Relaxed structures from a DFT study of these cases:
- tetrakis(dimethylamido)titanium adsorbed on a full inhibitor layer of butanethiol (bound by BuSH + OH* → C4H9S* + H2O; 2.7 per nm²) on amorphous TiO2 with 4.1 OH per nm²
- the reaction O-H* + Ti(NMe2)4 → O-Ti(NMe2)3* + HNMe2 (Ti(NMe2)4 = tetrakis(dimethylamido)titanium) at a full inhibitor layer of butanethiol (bound by BuSH + OH* → C4H9S* + H2O; 2.7 per nm²) on amorphous TiO2 with 4.1 OH per nm²
- the reaction [C4H9S]* + Ti(NMe2)4 → NMe2* + [C4H9S]Ti(NMe2)3 (Ti(NMe2)4 = tetrakis(dimethylamido)titanium) at a full inhibitor layer of butanethiol (bound by BuSH + OH* → C4H9S* + H2O; 2.7 per nm²) on amorphous TiO2 with 4.1 OH per nm²
- tetrakis(dimethylamido)titanium adsorbed on a full inhibitor layer of butanethiol (bound by BuSH + OH* → C4H9S* + H2O; 2.7 per nm²), less one molecule per cell, on amorphous TiO2 with 4.1 OH per nm²
- the reaction O-H* + Ti(NMe2)4 → O-Ti(NMe2)3* + HNMe2 (Ti(NMe2)4 = tetrakis(dimethylamido)titanium) at a full inhibitor layer of butanethiol (bound by BuSH + OH* → C4H9S* + H2O; 2.7 per nm²), less one molecule per cell, on amorphous TiO2 with 4.1 OH per nm²
- the reaction [C4H9S]* + Ti(NMe2)4 → NMe2* + [C4H9S]Ti(NMe2)3 (Ti(NMe2)4 = tetrakis(dimethylamido)titanium) at a full inhibitor layer of butanethiol (bound by BuSH + OH* → C4H9S* + H2O; 2.7 per nm²), less one molecule per cell, on amorphous TiO2 with 4.1 OH per nm²

They can include metastable forms and reference structures, such as a clean host or a free molecule. Learned potentials proposed many of the starting structures, and made any amorphous part.

A slab (C18H47N3O72S3Ti37), relaxed in r2SCAN+rVV10 with the first 47 atoms held:
180
Lattice="13 0 0 -6.5 11.2583 0 0 0 30" pbc="T T F"
O 7.145 3.862 6
O -3.152 5.491 6.403
O 4.19 3.112 6.476
O 3.922 0.177 6.751
Ti 8.773 4.061 6.781
O -2.293 8.465 6.923
O 9.6 2.466 7.042
Ti 5.65 3.967 7.07
Ti -2.344 6.75 7.475
Ti 3.905 1.723 7.724
O 5.365 5.664 7.66
Ti -2.189 10.043 7.885
O -0.652 6.258 7.987
Ti 9.406 1.253 8.396
O 8.118 4.448 8.43
O 4.618 8.38 8.356
O 4.009 11.092 8.418
O 5.609 2.754 8.466
O 7.615 0.843 8.588
O 2.293 1.978 8.579
O -0.467 9.516 8.633
O -3.709 9.711 8.83
Ti 5.281 6.845 9.042
O 4.681 0.531 9.054
O -3.212 6.684 9.059
O 7.301 7.459 9.077
O 1.489 4.777 9.332
O 6.505 10.214 9.357
Ti 4.756 9.804 9.48
Ti 6.247 1.338 9.596
Ti 8.244 5.801 9.605
Ti 0.101 5.889 9.558
Ti -5.105 9.102 9.731
O 9.809 2.031 9.945
O 3.756 6.204 9.909
Ti 1.299 1.832 10.098
Ti 0.307 9.35 10.187
O 2.165 9.78 10.227
O -0.526 1.768 10.281
O 6.402 5.481 10.282
O 0.693 7.411 10.531
Ti 2.87 4.807 10.566
O -1.097 5.112 10.661
O 4.293 3.589 10.766
O 5.373 8.192 10.752
O -0.17 11.157 10.923
O 1.778 0.325 10.963
O 6.79 2.582 11.061
O 8.899 5.028 11.149
Ti 10.987 1.413 11.191
O 1.802 3.085 11.336
O -1.358 8.971 11.333
O 4.386 10.719 11.257
O -4.43 8.747 11.438
Ti 5.809 4.259 11.452
Ti -2.453 4.932 11.827
Ti 2.666 10.154 11.951
O 10.695 3.037 12.149
O 1.971 5.516 12.11
O 8.776 0.716 12.183
Ti 1.54 7.312 12.281
Ti -2.873 8.564 12.304
O 4.702 5.616 12.382
Ti 5.094 7.522 12.373
O 3.152 8.144 12.377
O 0.957 9.348 12.445
O -2.464 6.758 12.499
Ti 2.173 0.096 12.724
Ti 7.449 1.875 12.692
Ti -0.74 10.407 12.663
O -2.703 10.555 12.754
O 6.828 6.984 12.998
O 11.943 1.166 13.07
Ti 1.892 3.416 13.211
O 6.336 3.882 13.307
O 6.224 0.787 13.426
O 5.509 8.987 13.493
O 2.221 1.655 13.563
O -5.569 10.372 13.646
O -2.152 4.755 13.76
O 0.513 6.937 13.838
Ti -1.442 2.982 13.867
H 0.246 6.01 13.95
O 0.29 3.637 13.97
Ti 7.346 8.353 14.014
Ti 5.489 10.833 13.97
O -3.735 8.198 14.052
O -1.033 9.319 14.145
O 3.587 10.518 14.082
O 8.359 2.595 14.153
O 3.247 4.05 14.247
Ti 4.785 4.978 14.214
Ti -2.906 6.42 14.405
O 4.373 6.693 14.73
H 7.095 0.359 14.895
O 8.591 5.574 15.029
Ti 7.503 4.138 15.075
O 10.722 2.441 15.328
H 4.251 1.853 15.381
Ti -0.293 8.236 15.364
O 7.854 0.308 15.506
O -1.594 6.838 15.493
O 1.435 8.835 15.576
H -4.566 10.986 15.622
H 4.244 0.115 15.715
O 5.9 4.703 15.667
O 6.823 8.028 15.705
Ti 2.759 10.063 15.671
Ti 9.05 1.827 15.861
H 1.417 5.859 15.991
S 12.646 0.215 16.153
C 4.402 1.101 16.16
H 1.86 2.165 16.166
Ti 5.111 7.574 16.176
O 4.072 8.992 16.444
C 1.435 0.092 16.517
H 5.446 1.137 16.479
O 8.101 3.161 16.561
H 0.842 4.299 16.557
O 9.796 0.286 16.782
C 1.063 5.318 16.875
C 1.995 1.433 16.969
H 0.13 5.78 17.21
H -3.294 8.602 17.199
C 3.477 1.356 17.343
H -4.955 10.592 17.294
H -1.915 4.194 17.374
H -0.721 2.898 17.48
H 2.394 7.448 17.471
S -0.922 8.997 17.478
H 3.059 4.935 17.568
H -2.423 7.143 17.659
H 1.416 1.788 17.827
H 3.754 2.305 17.814
C -2.527 8.208 17.872
C -1.485 3.439 18.046
C 2.134 5.376 17.953
H 3.626 0.578 18.102
S 5.188 6.507 18.22
H 7.939 0.042 18.257
Ti 10.877 0.67 18.373
C 2.394 6.821 18.367
N 10.498 2.528 18.538
H 5.803 9.557 18.606
H 8.981 3.975 18.722
H 1.842 4.778 18.824
H -0.993 3.965 18.877
H 1.557 7.187 18.976
H 8.033 7.78 19.023
C 3.688 7.067 19.125
H -5.585 9.998 19.191
C 1.704 10.92 19.241
C 9.484 3.205 19.32
C -2.922 8.409 19.325
H 1.463 9.847 19.264
N 12.45 0.254 19.379
H 3.802 8.129 19.351
C 6.34 10.12 19.378
H 9.115 6.497 19.496
H -3.139 9.467 19.516
N 3.105 11.15 19.561
H 8.735 2.495 19.665
C -4.128 7.548 19.688
H 7.55 0.15 19.977
H 1.306 0.998 20.049
H -2.075 8.149 19.971
H 3.71 6.512 20.067
H -0.074 2.102 20.236
H 9.936 3.694 20.195
C 0.232 1.055 20.284
H 6.125 9.635 20.343
C 3.357 10.754 20.933
C 8.447 7.714 21.14
H 3.1 9.697 21.096
H 4.4 10.907 21.199
H 0.116 0.715 21.325
H 7.558 7.12 21.364
H -4.782 8.758 21.366
H 9.235 0.082 21.624
H -3.757 7.4 21.82

A slab (C20H54N4O72S3Ti37), relaxed in r2SCAN+rVV10 with the first 47 atoms held:
190
Lattice="13 0 0 -6.5 11.2583 0 0 0 30" pbc="T T F"
O 7.145 3.862 6
O -3.152 5.491 6.403
O 4.19 3.112 6.476
O 3.922 0.177 6.751
Ti 8.773 4.061 6.781
O -2.293 8.465 6.923
O 9.6 2.466 7.042
Ti 5.65 3.967 7.07
Ti -2.344 6.75 7.475
Ti 3.905 1.723 7.724
O 5.365 5.664 7.66
Ti -2.189 10.043 7.885
O -0.652 6.258 7.987
Ti 9.406 1.253 8.396
O 8.118 4.448 8.43
O 4.618 8.38 8.356
O 4.009 11.092 8.418
O 5.609 2.754 8.466
O 7.615 0.843 8.588
O 2.293 1.978 8.579
O -0.467 9.516 8.633
O -3.709 9.711 8.83
Ti 5.281 6.845 9.042
O 4.681 0.531 9.054
O -3.212 6.684 9.059
O 7.301 7.459 9.077
O 1.489 4.777 9.332
O 6.505 10.214 9.357
Ti 4.756 9.804 9.48
Ti 6.247 1.338 9.596
Ti 8.244 5.801 9.605
Ti 0.101 5.889 9.558
Ti -5.105 9.102 9.731
O 9.809 2.031 9.945
O 3.756 6.204 9.909
Ti 1.299 1.832 10.098
Ti 0.307 9.35 10.187
O 2.165 9.78 10.227
O -0.526 1.768 10.281
O 6.402 5.481 10.282
O 0.693 7.411 10.531
Ti 2.87 4.807 10.566
O -1.097 5.112 10.661
O 4.293 3.589 10.766
O 5.373 8.192 10.752
O -0.17 11.157 10.923
O 1.778 0.325 10.963
O 6.783 2.579 11.079
Ti 10.992 1.42 11.195
O 8.912 5.036 11.154
O 4.381 10.731 11.247
O 1.795 3.1 11.318
O -1.349 8.966 11.334
O -4.431 8.741 11.436
Ti 5.797 4.275 11.465
Ti -2.441 4.93 11.835
Ti 2.685 10.125 11.934
O 1.959 5.518 12.109
O 8.791 0.694 12.204
O 10.7 3.037 12.173
Ti 1.546 7.321 12.274
Ti -2.878 8.564 12.296
O 4.68 5.619 12.352
Ti 5.118 7.535 12.398
O 3.149 8.168 12.361
O 0.953 9.342 12.439
O -2.431 6.762 12.5
Ti 2.204 0.115 12.729
Ti 7.461 1.839 12.672
Ti -0.73 10.401 12.664
O -2.684 10.545 12.745
O 6.833 6.983 12.98
O 11.958 1.174 13.075
Ti 1.913 3.46 13.194
O 6.307 3.933 13.342
O 6.245 0.768 13.445
O 5.583 9.068 13.399
O 2.332 1.702 13.499
O -5.487 10.406 13.721
O -2.098 4.768 13.772
O 0.529 6.942 13.846
Ti -1.421 2.982 13.89
H 0.233 6.021 13.939
O 0.31 3.616 13.97
O -3.712 8.196 14.049
Ti 7.345 8.349 14.025
Ti 5.563 10.862 14.001
O 8.357 2.624 14.113
O 3.22 4.147 14.242
Ti 4.766 5.085 14.215
O -1.02 9.346 14.182
O 3.652 10.546 14.171
Ti -2.85 6.447 14.399
O 4.434 6.848 14.547
H 7.121 0.316 14.967
Ti 7.493 4.226 15.015
O 8.639 5.6 14.991
H 4.685 2.062 15.322
Ti -0.241 8.254 15.348
O 10.725 2.451 15.367
O -1.55 6.875 15.51
O 1.501 8.894 15.476
O 7.902 0.325 15.551
O 5.978 4.951 15.643
O 6.74 7.973 15.643
H 2.19 1.646 15.715
H 1.907 6.294 15.737
Ti 2.815 10.075 15.719
Ti 9.012 1.899 15.794
H -4.726 10.357 15.976
H -2.506 11.092 16.005
S 12.718 0.339 16.129
Ti 5.016 7.453 16.275
C 4.75 1.812 16.385
O 8.104 3.228 16.517
H -0.003 5.063 16.507
O 4.097 8.957 16.482
C 2.347 1.08 16.632
H 5.785 1.556 16.62
H 1.365 3.967 16.614
C -5.089 11.138 16.644
C 3.812 0.656 16.709
C 1.858 6.055 16.801
O 9.77 0.393 16.924
H 4.487 2.712 16.946
H 10.726 0.432 17.124
C 0.932 4.873 17.051
S 3.582 5.711 17.289
H 1.519 6.939 17.35
H -3.12 8.884 17.405
H 2.107 1.753 17.462
S -0.715 8.967 17.523
H 7.617 6.176 17.595
H -2.408 7.281 17.604
H -5.178 10.709 17.643
H 4.037 0.253 17.7
H 7.471 8.553 17.844
C -2.371 8.31 17.96
H 6.294 5.136 18.121
H -1.31 3.685 18.182
N 5.875 7.22 18.209
H 0.033 2.563 18.339
C 6.801 6.08 18.323
H 5.987 9.325 18.426
C 0.601 4.652 18.52
C 6.624 8.443 18.53
H 2.003 9.36 18.516
C -0.376 3.501 18.722
H 4.673 3.759 18.842
H 3.747 9.448 18.821
H 0.17 5.577 18.921
H 1.526 4.476 19.082
H 7.246 6.043 19.324
C 2.784 9.209 19.277
C -2.643 8.369 19.455
H -3.649 10.262 19.478
Ti 4.292 6.75 19.625
H -3.553 7.785 19.647
H 7 8.403 19.557
H 3.386 3.07 19.831
H -0.619 3.358 19.777
N 2.763 7.856 19.784
H -1.931 10.365 19.813
C 4.289 3.701 19.858
H 0.672 7.801 19.949
H -1.833 7.861 19.992
C -2.829 9.772 20.016
H 2.594 9.94 20.077
N 4.001 5.013 20.39
H 5.031 3.178 20.48
C 1.567 7.584 20.549
H 1.529 6.538 20.851
N 5.315 7.427 21.139
H 4.438 9.332 21.255
H 6.367 5.633 21.429
H 1.522 8.215 21.45
C -3.125 9.763 21.508
H 7.363 7.093 21.596
H 6.179 9.312 21.581
C 5.237 8.75 21.711
H -4.027 9.184 21.726
H 2.595 4.374 21.827
C 3.547 4.922 21.764
C 6.362 6.666 21.781
H -3.277 10.772 21.895
H -2.302 9.311 22.068
H 3.401 5.913 22.194
H 4.275 4.384 22.39
H 5.049 8.704 22.795
H 6.228 6.653 22.874

A slab (C10H27NO72S2Ti36), relaxed in r2SCAN+rVV10 with the first 47 atoms held:
148
Lattice="13 0 0 -6.5 11.2583 0 0 0 30" pbc="T T F"
O 7.145 3.862 6
O -3.152 5.491 6.403
O 4.19 3.112 6.476
O 3.922 0.177 6.751
Ti 8.773 4.061 6.781
O -2.293 8.465 6.923
O 9.6 2.466 7.042
Ti 5.65 3.967 7.07
Ti -2.344 6.75 7.475
Ti 3.905 1.723 7.724
O 5.365 5.664 7.66
Ti -2.189 10.043 7.885
O -0.652 6.258 7.987
Ti 9.406 1.253 8.396
O 8.118 4.448 8.43
O 4.618 8.38 8.356
O 4.009 11.092 8.418
O 5.609 2.754 8.466
O 7.615 0.843 8.588
O 2.293 1.978 8.579
O -0.467 9.516 8.633
O -3.709 9.711 8.83
Ti 5.281 6.845 9.042
O 4.681 0.531 9.054
O -3.212 6.684 9.059
O 7.301 7.459 9.077
O 1.489 4.777 9.332
O 6.505 10.214 9.357
Ti 4.756 9.804 9.48
Ti 6.247 1.338 9.596
Ti 8.244 5.801 9.605
Ti 0.101 5.889 9.558
Ti -5.105 9.102 9.731
O 9.809 2.031 9.945
O 3.756 6.204 9.909
Ti 1.299 1.832 10.098
Ti 0.307 9.35 10.187
O 2.165 9.78 10.227
O -0.526 1.768 10.281
O 6.402 5.481 10.282
O 0.693 7.411 10.531
Ti 2.87 4.807 10.566
O -1.097 5.112 10.661
O 4.293 3.589 10.766
O 5.373 8.192 10.752
O -0.17 11.157 10.923
O 1.778 0.325 10.963
O 6.785 2.575 11.055
Ti 10.989 1.42 11.197
O 8.908 5.042 11.156
O 1.806 3.077 11.345
O -1.361 8.974 11.317
O 4.387 10.719 11.27
Ti 5.809 4.26 11.445
O -4.4 8.724 11.422
Ti -2.448 4.937 11.837
Ti 2.662 10.149 11.948
O 1.965 5.519 12.101
O 8.762 0.714 12.176
O 10.699 3.046 12.156
Ti 1.532 7.305 12.288
Ti -2.857 8.563 12.314
O 4.693 5.608 12.37
Ti 5.081 7.517 12.375
O 3.139 8.145 12.367
O 0.946 9.348 12.444
O -2.43 6.76 12.525
Ti 2.164 0.091 12.717
Ti 7.431 1.861 12.678
Ti -0.742 10.405 12.654
O -2.705 10.572 12.736
O 6.818 6.98 12.983
O 11.92 1.181 13.063
Ti 1.878 3.393 13.22
O 6.357 3.885 13.285
O 6.224 0.772 13.449
O 5.469 8.956 13.54
O 2.178 1.636 13.594
O -5.596 10.327 13.556
O -2.192 4.742 13.786
Ti -1.447 2.975 13.888
O 0.527 6.894 13.86
Ti 5.482 10.824 13.944
O 0.27 3.66 13.964
H 0.268 5.963 13.958
Ti 7.335 8.335 14.016
O 8.365 2.596 14.13
O -3.749 8.193 14.051
O -1.093 9.264 14.093
O 3.57 10.553 14.107
O 3.238 4.035 14.235
Ti 4.762 4.99 14.206
Ti -2.905 6.426 14.416
O 4.356 6.687 14.702
H 7.074 0.354 14.981
Ti 7.496 4.165 15.025
O 8.549 5.62 15.003
Ti -0.298 8.224 15.317
O 10.731 2.424 15.372
O 1.44 8.849 15.449
O -1.602 6.848 15.523
H -4.553 10.764 15.508
O 7.847 0.336 15.574
O 5.892 4.661 15.641
H 3.963 0.989 15.666
O 6.827 8.016 15.716
Ti 2.733 10.066 15.684
Ti 9.023 1.872 15.812
S 12.725 0.246 16.038
Ti 5.088 7.618 16.16
H 1.869 2.014 16.296
C -5.019 11.157 16.411
O 8.145 3.216 16.534
O 4.018 9.048 16.455
C 3.718 1.008 16.735
O 9.745 0.362 16.908
C 2.204 1.154 16.883
H 4.161 3.111 17.027
H 4.052 0.049 17.14
H 10.688 0.347 17.146
H -4.999 10.366 17.163
H 5.548 2.053 17.277
H -3.133 8.912 17.292
C 4.469 2.14 17.422
S -0.727 9.025 17.456
N 5.003 6.629 17.741
H -2.422 7.359 17.727
H 7.032 6.101 17.775
H 1.941 1.362 17.925
H 2.947 7.009 17.946
C -2.393 8.428 17.936
H 5.932 4.833 18.33
C 6.114 5.914 18.334
C 3.747 6.454 18.44
H 4.276 2.136 18.499
H 3.464 5.394 18.47
H -3.619 10.621 19.165
H 6.266 6.239 19.372
C -2.688 8.7 19.404
H 3.821 6.815 19.474
H -1.899 10.697 19.49
H -3.625 8.185 19.654
C -2.819 10.173 19.767
H -1.908 8.239 20.018
C -3.113 10.382 21.245
H 3.279 0.182 21.488
H -4.037 9.877 21.537
H -2.308 9.979 21.863
